Relaxed structures: Fd-3m CoAl2O4(110) on F-43m InP(110)

1 cell of CoAl2O4(110) on 2 of InP(110), with [1-10] along [001]; the film is strained by +3.2% and +3.2% in the plane and −1.6% along its normal. The learned potential PET-MAD placed the film on the substrate, for up to three pairs of terminations. DFT then relaxed up to 6 Å on each side of the interface, with the rest of the substrate held and the rest of the film rigid, and the same atoms of each slab alone.

The interface (28 Al, 14 Co, 22 In, 56 O and 22 P atoms), relaxed in r2SCAN+rVV10:
142
Lattice="0 5.886 0 -8.3241 0 0 0 0 56" pbc="T T F"
P -6.245 4.235 6.86
P -2.083 4.235 6.86
In -4.165 5.468 7.521
In -0.003 5.468 7.521
In -6.24 2.93 9.08
In -2.079 2.93 9.08
P -8.322 1.466 9.18
P -4.16 1.466 9.18
P -6.242 4.383 11.214
P -2.08 4.383 11.214
In -8.322 5.865 11.274
In -4.16 5.865 11.274
P -4.162 1.472 13.32
P 0 1.472 13.32
In -6.243 2.943 13.32
In -2.081 2.943 13.32
In -4.162 0 15.401
In 0 0 15.401
P -6.243 4.415 15.401
P -2.081 4.415 15.401
P -4.162 1.472 17.482
P 0 1.472 17.482
In -6.243 2.943 17.482
In -2.081 2.943 17.482
In -4.162 0 19.563
In 0 0 19.563
P -6.243 4.415 19.563
P -2.081 4.415 19.563
P -4.162 1.472 21.644
P 0 1.472 21.644
In -6.243 2.943 21.644
In -2.081 2.943 21.644
P -2.088 4.415 23.718
In -8.315 5.867 23.696
In -4.178 5.877 23.707
P -6.243 4.381 23.774
P -4.174 1.491 25.779
P -0.014 1.469 25.752
In -2.076 2.974 25.836
In -6.274 2.945 25.918
In -3.963 5.647 27.59
In -0.082 5.685 27.646
P -2.044 4.152 28.071
P -6.237 4.331 28.124
O -7.787 1.044 29.28
O -4.196 0.917 29.538
Al -6.081 0.904 29.633
Co -6.9 3.911 30.588
Co -0.873 1.027 30.676
O -5.827 2.276 30.826
Al -3.883 2.33 30.923
O -2.112 2.51 30.871
O -2.101 5.387 30.904
O -5.852 5.554 30.935
Al -3.88 5.53 30.988
O -3.913 3.924 31.864
Al -1.775 3.936 31.987
O -4.117 1.008 32.179
O -8.183 3.935 32.178
O -7.959 1.005 32.297
Al -6.059 1.002 32.266
Al -8.114 2.478 33.535
O -1.691 2.673 33.544
Co -5.027 3.948 33.55
O -1.691 5.217 33.547
Al -8.113 5.414 33.534
Co -2.742 1.002 33.621
O -6.171 2.319 33.583
O -6.171 5.578 33.601
O -7.972 1.002 34.794
O -8.219 3.951 34.795
Al -6.015 1.005 34.947
Al -1.852 3.948 34.946
O -4.057 1.008 35.098
O -3.811 3.946 35.099
Co -0.852 1.012 36.35
O -5.871 2.299 36.349
Al -3.934 2.477 36.35
O -1.996 2.654 36.349
Co -7.015 3.941 36.349
O -1.981 5.258 36.35
Al -3.934 5.421 36.349
O -5.886 5.581 36.349
O -4.057 1.008 37.601
O -3.81 3.945 37.601
Al -6.014 1.005 37.753
Al -1.853 3.948 37.753
O -7.973 1.003 37.905
O -8.219 3.951 37.904
Co -2.853 0.998 39.156
O -6.143 2.315 39.156
Al -8.096 2.478 39.156
O -1.724 2.638 39.156
Co -5.014 3.955 39.156
O -1.709 5.242 39.156
Al -8.096 5.42 39.156
O -6.158 5.597 39.156
O -7.972 1.002 40.407
O -8.219 3.951 40.407
Al -6.015 1.005 40.56
Al -1.852 3.948 40.559
O -4.057 1.008 40.711
O -3.811 3.946 40.711
Co -0.852 1.012 41.962
O -5.871 2.299 41.962
Al -3.934 2.477 41.962
O -1.996 2.654 41.962
Co -7.015 3.941 41.962
O -1.981 5.258 41.962
Al -3.934 5.421 41.962
O -5.886 5.581 41.962
O -4.057 1.008 43.214
O -3.81 3.945 43.213
Al -6.014 1.005 43.365
Al -1.853 3.948 43.366
O -7.973 1.003 43.518
O -8.219 3.951 43.517
Co -2.745 1.005 44.701
O -6.157 2.334 44.731
O -6.154 5.564 44.733
Al -8.138 2.462 44.771
O -1.707 2.663 44.761
Co -4.974 3.949 44.776
O -1.709 5.231 44.765
Al -8.137 5.434 44.771
O -7.934 1.006 46.025
Al -6.04 1.006 46.048
O -4.104 1.006 46.142
O -8.233 3.948 46.062
Al -1.8 3.951 46.375
O -3.862 3.95 46.49
Co -6.821 3.95 47.287
Al -3.822 2.316 47.414
Al -3.822 5.585 47.415
O -5.804 2.359 47.47
O -2.05 2.515 47.497
O -2.051 5.387 47.5
O -5.803 5.54 47.474
Co -0.781 1.008 47.898
Al -6.021 1.008 48.686
O -4.187 1.009 48.74
O -7.642 1.013 49.144

The strained slab of Fd-3m CoAl2O4(110) alone (28 Al, 14 Co and 56 O atoms), relaxed in r2SCAN+rVV10:
98
Lattice="0 5.886 0 -8.3241 0 0 0 0 33.6" pbc="T T F"
O -7.631 1.006 6.825
O -4.17 1.007 7.216
Al -6.001 1.007 7.27
Co -0.748 1.007 8.113
Al -3.806 2.316 8.543
O -5.795 2.356 8.491
O -2.038 2.517 8.466
O -2.038 5.383 8.465
O -5.794 5.545 8.49
Al -3.806 5.584 8.543
Co -6.85 3.951 8.599
O -3.849 3.949 9.47
Al -1.792 3.95 9.594
O -4.095 1.007 9.815
O -7.932 1.006 9.924
Al -6.03 1.007 9.899
O -8.22 3.949 9.897
O -6.158 2.327 11.223
Al -8.127 2.466 11.188
O -1.696 2.672 11.191
Co -4.981 3.95 11.165
O -1.697 5.226 11.189
Al -8.126 5.432 11.188
O -6.156 5.573 11.221
Co -2.741 1.006 11.261
O -7.967 1.003 12.438
O -8.214 3.952 12.439
Al -6.01 1.006 12.591
Al -1.847 3.95 12.59
O -4.052 1.01 12.742
O -3.806 3.947 12.742
Co -0.847 1.013 13.993
O -5.866 2.301 13.993
Al -3.928 2.478 13.993
O -1.991 2.655 13.993
Co -7.01 3.942 13.993
O -1.976 5.259 13.993
Al -3.928 5.422 13.993
O -5.88 5.582 13.993
O -4.052 1.009 15.245
O -3.805 3.946 15.244
Al -6.009 1.006 15.396
Al -1.848 3.949 15.397
O -7.968 1.004 15.549
O -8.214 3.953 15.548
Co -2.848 1 16.799
O -6.138 2.316 16.8
Al -8.091 2.479 16.799
O -1.718 2.639 16.8
Co -5.009 3.956 16.8
O -1.704 5.244 16.799
Al -8.091 5.421 16.8
O -6.153 5.598 16.799
O -7.967 1.003 18.051
O -8.214 3.952 18.051
Al -6.01 1.006 18.203
Al -1.847 3.95 18.203
O -4.052 1.01 18.355
O -3.806 3.947 18.355
Co -0.847 1.013 19.606
O -5.866 2.301 19.606
Al -3.928 2.478 19.606
O -1.991 2.655 19.606
Co -7.01 3.942 19.606
O -1.976 5.259 19.606
Al -3.928 5.422 19.606
O -5.88 5.582 19.606
O -4.052 1.009 20.858
O -3.805 3.946 20.857
Al -6.009 1.006 21.009
Al -1.848 3.949 21.01
O -7.968 1.004 21.161
O -8.214 3.953 21.161
Co -2.74 1.006 22.345
O -6.151 2.336 22.375
Al -8.133 2.463 22.415
O -1.702 2.665 22.404
Co -4.969 3.951 22.42
O -1.704 5.232 22.409
Al -8.132 5.436 22.415
O -6.149 5.565 22.377
O -7.929 1.007 23.668
Al -6.035 1.008 23.692
O -8.227 3.95 23.705
O -4.099 1.008 23.786
Al -1.795 3.953 24.019
O -3.856 3.951 24.133
Co -6.816 3.951 24.931
Al -3.816 2.317 25.058
O -5.799 2.361 25.113
O -2.045 2.516 25.141
O -2.046 5.388 25.144
O -5.798 5.541 25.118
Al -3.817 5.586 25.059
Co -0.776 1.009 25.542
Al -6.016 1.01 26.329
O -4.182 1.01 26.384
O -7.637 1.014 26.788
